Relaxed structures: amorphous Al51Zr34Ti15 oxide

A learned potential made each cell by melting and quenching, and DFT then relaxed it at 0 K.

A cell of the glass, with its volume free (Al18O61Ti5Zr12), relaxed in r2SCAN+rVV10:
96
Lattice="10.3397 0 0 0 10.3397 0 0 0 10.3397" pbc="T T T"
O 1.112 0.675 0.189
Ti 0.505 7.234 0.252
Ti 0.176 2.445 0.557
Al 5.623 2.765 0.636
O 6.404 4.37 0.684
Al 3.88 6.897 0.653
Zr 5.125 9.782 0.68
Zr 9.055 9.795 0.929
O 3.489 0.761 1.016
O 3.158 5.291 1.03
O 3.479 8.532 1.252
Al 2.143 9.817 1.29
O 7.05 9.622 1.466
O 9.275 1.409 1.62
O 0.658 5.929 1.574
O 0.627 8.798 1.564
O 8.25 6.279 1.663
O 5.448 6.845 1.684
O 0.094 3.665 2.113
Al 1.908 4.637 2.185
O 5.491 2.241 2.311
O 2.566 3.02 2.371
Al 9.485 5.265 2.39
Ti 6.65 5.778 2.438
Zr 3.567 1.606 3.108
O 8.116 4.128 3.129
O 8.894 9.358 3.108
O 4.924 9.972 3.074
O 2.281 10.12 3.088
Ti 9.244 2.434 3.309
O 5.361 4.565 3.418
Zr 6.986 10.12 3.492
O 0.189 1.19 3.839
Al 6.227 3.006 3.838
O 2.456 5.282 3.779
O 7.58 1.689 3.853
Zr 0.366 9.491 3.918
O 10.036 5.809 4.042
Zr 3.657 8.79 4.246
O 7.184 6.306 4.28
Al 4.159 5.375 4.386
O 4.454 7.083 4.443
O 1.701 7.928 4.407
Al 1.272 6.245 4.676
O 4.926 2.104 4.797
O 2.533 1.583 5.026
O 9.719 3.195 4.959
O 6.721 9.029 5.03
Zr 8.531 4.905 5.246
O 6.861 3.714 5.444
Al 7.01 7.438 5.616
O 0.01 9.887 5.83
Zr 0.65 1.721 5.889
O 3.6 9.765 6.039
Al 3.951 1.224 6.09
O 4.1 4.876 6.11
O 1.488 5.748 6.353
O 8.524 6.752 6.43
Al 2.59 4.128 6.903
O 1.125 3.238 7.03
Zr 5.69 3.179 6.977
O 5.94 7.22 7.022
O 5.522 1.034 7.078
O 9.416 1.432 7.305
O 3.617 2.59 7.314
O 8.878 4.431 7.294
O 3.354 7.51 7.492
O 7.953 9.17 7.609
Al 2.796 9.27 7.611
O 1.7 0.556 7.709
Al 4.567 6.184 7.68
O 1.135 8.438 7.705
Al 8.929 6.011 8.012
Ti 1.697 6.708 7.955
Zr 9.901 9.823 7.952
Al 8.931 2.903 8.132
O 5.726 4.796 8.143
O 7.193 2.59 8.248
Al 6.868 7.944 8.344
O 2.947 5.12 8.389
Zr 6.895 0.541 8.485
O 0.086 6.196 8.907
O 7.62 6.508 9.098
O 3.602 9.931 9.092
Zr 2.795 1.43 9.317
O 6.094 9.098 9.362
O 8.724 0.467 9.517
O 4.874 6.573 9.539
Al 6.285 5.473 9.688
O 9.438 3.197 9.772
O 9.673 8.515 9.761
O 4.241 3.016 9.903
Al 3.071 4.291 9.944
O 2.143 7.23 9.943
O 1.714 3.186 10.055
O 5.977 1.182 10.22

A cell of the glass, with its volume free (Al18O63Ti6Zr12), relaxed in r2SCAN+rVV10:
99
Lattice="10.5156 0 0 0 10.5156 0 0 0 10.5156" pbc="T T T"
O 1.118 6.758 0.085
O 0.901 1.857 0.191
O 9.011 6.679 0.195
Zr 8.04 3.663 0.498
O 6.374 6.341 0.708
O 5.789 0.216 0.804
O 3.522 7.063 0.946
Ti 7.738 10.481 0.931
O 2.07 4.534 0.975
O 7.831 8.639 1.011
Al 0.636 3.379 1.106
Zr 3.755 3.375 1.201
O 6.155 3.246 1.335
O 1.172 8.866 1.283
O 3.375 0.024 1.498
O 9.506 0.334 1.479
Zr 1.361 0.363 1.563
Ti 4.997 6.541 1.878
O 9.662 3.076 2.148
Zr 8.205 6.943 2.144
Al 4.902 0.415 2.327
O 2.072 2.394 2.302
Zr 1.374 6.886 2.313
O 4.64 4.855 2.455
O 10.027 5.872 2.646
O 7.301 0.068 2.849
O 7.556 5.032 2.828
O 4.567 2.119 2.951
O 6.089 7.49 2.985
Ti 6.175 3.599 3.139
Zr 9.141 1.203 3.292
O 0.622 0.352 3.461
O 7.575 2.629 3.639
O 2.717 6.144 3.644
O 0.633 7.942 3.743
Al 6.6 9.023 3.732
O 5.002 9.795 3.667
Al 2.954 2.096 3.793
O 8.333 8.35 3.774
Zr 9.188 4.37 4.025
O 10.079 2.67 4.517
O 2.958 0.543 4.611
O 2.587 3.349 4.91
O 5.472 4.436 4.864
Al 1.305 0.03 5.061
O 9.094 0.317 5.24
Zr 3.568 5.201 5.186
Al 4.508 10.432 5.242
Al 0.234 7.435 5.353
Al 8.457 9.204 5.378
O 9.739 5.859 5.508
O 5.471 1.254 5.64
O 6.699 9.029 5.645
O 8.177 3.754 5.907
O 1.328 8.998 5.93
O 1.025 1.335 6.156
O 1.554 6.465 6.233
Al 6.604 4.468 6.268
O 4.127 6.87 6.252
Zr 9.558 2.124 6.432
O 9.36 8.133 6.379
O 6.927 6.173 6.535
O 4.02 9.296 6.502
Al 1.985 2.846 6.564
O 0.426 3.65 6.84
Ti 2.67 8.028 6.759
Al 8.566 6.636 6.996
Al 6.136 1.73 7.117
O 3.289 4.15 7.111
Al 0.547 5.322 7.204
Zr 5.644 7.942 7.334
O 5.775 3.448 7.444
O 7.809 1.439 7.462
O 2.46 2.112 8.128
O 9.695 5.957 8.13
O 5.052 1.3 8.424
O 10.16 1.263 8.374
Ti 4.132 3.06 8.519
O 7.481 7.413 8.588
O 2.489 7.823 8.573
O 4.977 6.481 8.726
O 1.42 5.224 8.766
O 5.199 9.14 8.863
Al 8.55 0.955 8.959
Al 1.247 1.296 9.085
O 10.168 8.645 9.274
O 7.384 4.567 9.44
Al 6.524 6.066 9.468
O 8.005 9.955 9.547
O 2.067 10.3 9.648
Zr 3.009 5.993 9.669
Al 10.336 5.757 9.797
Al 8.499 8.247 9.843
Zr 4.31 0.049 9.889
O 4.239 4.37 9.885
Ti 1.229 8.559 9.937
O 3.739 2.039 10.272
O 8.01 1.788 10.403
O 10.017 4.184 10.475

A cell of the glass, with its volume free (Al18O61Ti5Zr12), relaxed in r2SCAN+rVV10:
96
Lattice="10.3003 0 0 0 10.3003 0 0 0 10.3003" pbc="T T T"
O 1.534 1.819 0.029
Al 1.46 5.085 0.046
Zr 8.54 1.794 0.053
O 1.591 8.568 0.144
Zr 3.486 1.437 0.23
Zr 3.924 7.974 0.177
O 9.703 0.07 0.344
O 7.701 5.713 0.324
O 8.89 7.973 0.509
O 0.13 4.089 0.796
O 7.449 3.254 1.087
O 2.81 3.673 1.085
Al 0.283 7.306 1.129
O 5.32 5.01 1.168
Al 0.881 9.853 1.187
O 5.749 8.288 1.438
O 1.617 6.137 1.509
O 4.861 2.117 1.563
O 9.478 2.007 1.987
Zr 1.129 2.602 2.036
Zr 7.408 7.243 1.987
O 2.028 0.618 2.072
Ti 4.305 3.953 2.077
Zr 8.918 4.291 2.231
O 3.469 7.766 2.218
O 9.524 6.384 2.396
O 0.527 8.628 2.447
Al 2.449 6.524 2.97
Al 5.498 1.395 3.051
Al 4.737 8.617 3.11
O 7.075 0.747 3.164
O 7.349 5.445 3.228
O 4.387 0.051 3.276
O 0.368 4.026 3.305
O 3.431 5.087 3.308
O 8.411 8.43 3.382
Al 10.087 7.557 3.729
O 5.358 3.05 3.846
O 6.057 7.723 3.936
O 2.667 2.594 3.966
O 8.178 3.128 4
Zr 2.425 0.308 4.275
Zr 8.618 1.162 4.28
O 0.454 1.348 4.269
O 1.418 6.976 4.341
Ti 6.741 4.244 4.541
O 3.743 8.23 4.751
Ti 3.741 4.003 4.942
O 5.237 5.3 4.919
Zr 0.859 3.312 5.128
Ti 7.611 8.124 5.068
Al 4.974 7.007 5.358
O 9.242 7.247 5.37
O 1.318 9.385 5.584
O 2.253 4.604 5.675
O 7.787 9.78 5.676
O 3.476 0.775 5.818
O 9.683 4.595 5.773
Al 2.291 7.701 5.913
O 8.405 1.68 6.307
O 6.964 3.947 6.394
O 6.45 7.259 6.356
Al 9.887 6.134 6.594
O 3.708 6.609 6.571
O 4.257 3.72 6.753
O 5.841 1.473 6.866
O 0.513 2.664 6.97
O 1.106 6.835 7.12
Al 7.248 0.414 7.158
Al 1.267 9.879 7.317
Zr 8.861 3.442 7.367
Zr 4.126 0.313 7.642
O 5.857 9.503 7.633
Ti 5.751 3.109 7.668
O 2.649 8.765 7.669
O 8.911 5.508 7.963
Al 6.303 7.87 8.02
O 2.05 0.964 8.055
Zr 3.618 5.324 8.094
O 0.077 9.034 8.305
Al 1.211 2.472 8.633
O 7.95 7.913 8.583
O 7.947 0.359 8.838
O 1.991 4.126 8.847
Al 1.354 7.687 8.763
O 4.43 1.99 8.875
O 7.279 3.131 8.898
O 5.279 4.547 8.945
O 5.103 7.163 9.048
O 9.748 2.624 9.075
Al 8.736 6.523 9.427
Al 8.95 9.258 9.401
O 2.678 6.495 9.491
O 0.222 6.467 9.741
O 3.986 9.893 9.924
Al 6.552 4.368 10.252

A cell of the glass, with its volume free (Al18O61Ti5Zr12), relaxed in r2SCAN+rVV10:
96
Lattice="10.3581 0 0 0 10.3581 0 0 0 10.3581" pbc="T T T"
O 7.627 3.117 0.005
O 1.373 8.382 0.067
Al 4.849 0.827 0.236
O 3.665 7.094 0.19
Al 7.78 1.414 0.414
Al 5.974 3.7 0.388
Zr 9.999 9.531 0.417
Al 8.74 4.445 0.48
Al 5.009 8.184 0.659
O 3.694 4.406 1.01
Al 7.707 7.402 0.987
O 4.235 9.682 0.979
O 1.513 3.069 1.232
O 9.191 0.922 1.267
O 6.298 1.088 1.308
Al 2.197 7.408 1.263
O 7.974 5.709 1.448
O 3.738 1.566 1.599
O 1.255 0.147 1.657
O 1.4 6.013 1.831
O 9.399 3.646 1.926
O 8.645 8.496 2.031
O 6.084 3.804 2.139
O 5.786 7.576 2.103
Ti 2.933 10.324 2.288
Zr 0.232 1.986 2.416
O 2.991 8.311 2.563
Zr 2.306 4.534 2.688
Ti 5.664 2.068 2.902
Al 4.463 7.508 3.253
Zr 8.063 4.369 3.422
O 3.899 5.847 3.435
O 7.334 2.352 3.631
O 1.477 2.951 3.696
Al 8.521 8.633 3.772
O 10.149 0.711 3.993
O 4.254 3.115 3.969
O 2.571 0.319 4.071
O 5.203 0.749 4.13
O 7.775 10.179 4.124
Al 4.805 4.714 4.426
Al 8.54 1.414 4.615
O 6.487 5.101 4.587
O 1.288 5.214 4.575
O 8.933 5.776 4.627
O 10.036 8.332 4.612
O 9.394 3.089 4.668
O 4.753 8.239 4.816
O 7.322 7.854 4.878
Al 0.713 3.599 5.223
Zr 1.037 9.818 5.181
O 2.023 7.992 5.36
Zr 6.277 9.7 5.429
Zr 3.698 1.634 5.516
Zr 0.334 6.616 5.648
Ti 7.425 6.303 5.926
O 4.115 5.16 5.992
O 7.56 1.251 6.144
O 1.804 2.536 6.189
Zr 3.734 7.18 6.261
O 4.726 0.116 6.539
O 10.047 0.275 6.57
O 2.291 0.14 6.791
O 4.756 2.777 6.773
O 0.154 4.521 6.842
O 5.848 6.609 6.943
O 7.362 4.379 7.041
O 2.047 6.27 7.11
O 8.901 6.602 7.068
O 7.284 9.352 7.282
Ti 8.522 0.636 7.516
Zr 5.395 4.463 7.528
Al 8.959 4.033 7.694
O 0.317 8.137 7.761
Zr 1.034 1.422 7.905
O 9.266 2.311 7.972
O 3.425 8.358 7.977
Al 3.729 10.175 7.987
Al 1.585 4.8 8.071
Ti 1.727 7.671 8.624
O 3.346 4.678 8.722
Al 9.566 6.709 8.743
O 1.318 3.216 8.87
Al 6.688 9.357 8.913
O 2.843 1.014 9.103
O 5.163 10.189 9.101
O 0.077 0.175 9.181
O 9.035 5.011 9.206
O 0.915 6.067 9.217
O 7.812 0.269 9.433
O 5.74 5.085 9.645
O 4.967 2.511 9.888
O 8.988 7.791 10.002
Al 4.097 5.493 10.087
O 6.488 8.072 10.096
Zr 2.868 2.848 10.171

A cell of the glass, with its volume free (Al18O63Ti6Zr12), relaxed in r2SCAN+rVV10:
99
Lattice="10.3769 0 0 0 10.3769 0 0 0 10.3769" pbc="T T T"
O 9.606 0.708 0.124
Ti 7.971 1.354 0.127
Ti 3.535 1.71 0.082
Ti 7.695 7.758 0.199
O 0.337 3.358 0.364
O 5.239 1.034 0.489
Al 0.807 1.452 0.736
Al 1.251 4.877 0.705
O 8.046 5.941 0.696
Zr 3.042 8.465 0.85
O 8.039 3.11 0.867
Ti 4.528 5.15 0.949
O 1.171 9.94 1.12
O 9.346 8.365 1.322
O 2.54 1.734 1.646
O 7.363 0.466 1.688
O 2.667 4.904 1.724
Al 9.586 3.532 1.804
O 5.771 4.409 1.916
O 0 5.278 1.908
O 4.308 6.843 1.932
O 4.402 9.427 2.099
Al 5.482 0.478 2.182
O 7.128 7.672 2.174
O 0.142 2.076 2.397
O 1.839 7.755 2.516
Zr 8.578 6.256 2.644
Zr 0.261 8.998 2.818
O 5.167 2.016 3.037
Al 6.501 3.251 3.051
Al 1.705 1.69 3.243
O 8.49 4.177 3.186
Zr 5.414 7.989 3.184
Al 7.775 0.334 3.431
Zr 2.15 5.968 3.497
O 6.189 9.993 3.702
O 1.559 10.361 3.741
O 7.673 2.022 3.833
O 9.481 7.574 3.891
O 9.322 10.187 4.013
O 2.441 2.817 4.412
O 7.304 6.247 4.398
Al 8.776 3.128 4.627
O 5.884 3.895 4.607
O 0.754 5.068 4.619
O 3.641 5.546 4.638
O 4.267 8.323 4.807
O 3.767 0.506 5.031
Zr 4.445 2.372 5
O 10.31 2.374 4.967
O 1.577 7.543 5.123
Al 8.247 7.557 5.208
Ti 2.473 9.234 5.271
Al 10.102 0.623 5.423
Al 1.238 3.453 5.629
Al 6.833 5.002 5.589
O 7.052 8.676 5.652
Zr 5.359 9.722 5.964
O 8.055 3.787 6.083
Al 0.601 6.319 6.133
O 5.889 1.382 6.215
O 1.08 10.208 6.159
Al 4.097 5.41 6.292
O 9.168 6.69 6.385
O 8.777 0.827 6.493
O 4.015 3.677 6.744
O 5.774 5.874 6.683
O 0.904 4.668 6.904
O 3.261 9.373 6.909
O 1.439 2.313 7.113
Zr 7.529 1.953 7.387
O 3.45 6.408 7.537
O 0.732 7.097 7.771
Zr 2.202 0.511 7.857
O 5.49 9.094 7.914
Al 9.296 6.849 8.169
Al 4.609 3.155 8.346
O 6.325 3.482 8.367
O 4.2 1.428 8.455
Zr 5.339 7.095 8.475
Zr 0.473 3.541 8.568
O 7.423 6.625 8.69
O 0.788 9.857 8.701
O 8.838 2.752 8.793
O 9.451 5.183 8.837
Al 2.14 6.692 8.782
O 6.991 0.723 9.037
O 8.991 8.294 9.232
O 1.738 5.05 9.426
Al 5.347 10.198 9.381
Zr 7.637 4.601 9.532
O 1.757 1.752 9.58
O 3.656 7.215 9.764
O 5.61 5.544 9.899
O 3.49 9.987 9.875
O 4.014 3.479 10.034
Ti 0.123 9.02 10.076
O 1.298 7.605 10.238
O 6.128 8.589 10.193

A cell of the glass, with its volume free (Al18O61Ti5Zr12), relaxed in r2SCAN+rVV10:
96
Lattice="10.4419 0 0 0 10.4419 0 0 0 10.4419" pbc="T T T"
Al 5.582 0.685 0.211
Al 7.837 2.176 0.185
O 0.043 5.276 0.299
O 5.663 7.256 0.386
O 2.557 0.016 0.543
O 7.919 5.982 0.525
Zr 0.391 9.183 0.503
Zr 3.735 8.621 0.631
O 3.176 6.075 0.85
Al 7.446 7.722 0.879
O 5.669 4.686 1.029
O 6.413 2.02 1.195
O 1.482 2.127 1.199
O 9.155 2.555 1.256
O 9.295 8.064 1.277
O 5.382 9.832 1.422
O 1.936 8.248 1.614
Zr 9.205 4.64 1.675
Al 4.688 6.038 1.72
O 10.42 0.044 1.95
Al 2.596 1.044 2.186
Ti 10.425 1.735 2.46
O 4.131 1.878 2.52
O 4.377 7.704 2.543
Zr 5.657 3.283 2.618
O 7.228 8.032 2.589
Al 5.731 8.874 2.902
Al 9.031 7.853 3.125
O 10.398 3.785 3.15
O 7.557 4.102 3.214
O 4.614 5.038 3.217
O 9.085 6.068 3.194
O 3.231 10.095 3.153
O 1.586 1.684 3.579
O 0.314 8.167 3.71
Zr 2.375 8.354 3.651
Al 4.655 0.749 3.941
O 9.414 1.177 4.02
O 5.903 2.135 4.283
O 5.65 9.823 4.283
Ti 8.438 4.954 4.592
Ti 0.771 3.77 4.824
O 2.419 4.266 4.78
Al 3.873 5.247 4.789
O 8.534 8.333 4.843
O 3.309 6.943 5.004
Al 2.056 1.092 5.173
O 1.622 9.831 5.151
O 3.771 1.257 5.402
O 10.422 5.373 5.397
O 9.002 3.454 5.554
Ti 9.272 1.658 5.687
O 7.327 5.937 5.74
Zr 10.37 8.854 5.65
O 4.963 4.452 5.925
O 0.815 2.135 5.976
O 7.58 1.217 6.243
Zr 5.637 2.384 6.246
Al 7.802 7.566 6.245
O 1.189 7.58 6.404
O 9.787 0.009 6.853
Al 0.305 6.088 6.981
Zr 3.089 7.456 7.137
O 6.998 3.673 7.226
Al 6.015 5.233 7.177
O 5.064 6.827 7.161
O 9.322 7.413 7.21
O 6.962 8.759 7.23
O 3.419 9.444 7.241
O 3.999 2.443 7.539
O 5.714 0.689 7.555
O 1.927 5.77 7.828
Zr 7.732 0.083 7.909
Ti 3.973 0.501 8.066
O 9.326 2.11 8.139
Al 8.553 3.686 8.082
O 9.676 5.077 8.109
Al 0.191 0.907 8.241
O 7.088 6.111 8.529
O 1.895 1.091 8.577
Zr 5.759 7.875 8.777
O 5.166 4.675 8.856
Al 4.077 3.359 9.002
O 3.544 7.601 9.213
Zr 9.163 6.726 9.345
O 0.572 7.505 9.539
O 4.885 9.779 9.476
O 10.007 10.278 9.474
O 7.211 0.798 9.728
O 2.492 3.654 9.698
O 7.711 8.346 9.661
O 7.795 3.715 9.758
O 4.235 1.773 9.942
Zr 1.887 5.654 9.905
Al 6.553 5.044 9.983
Al 2.34 1.802 10.151
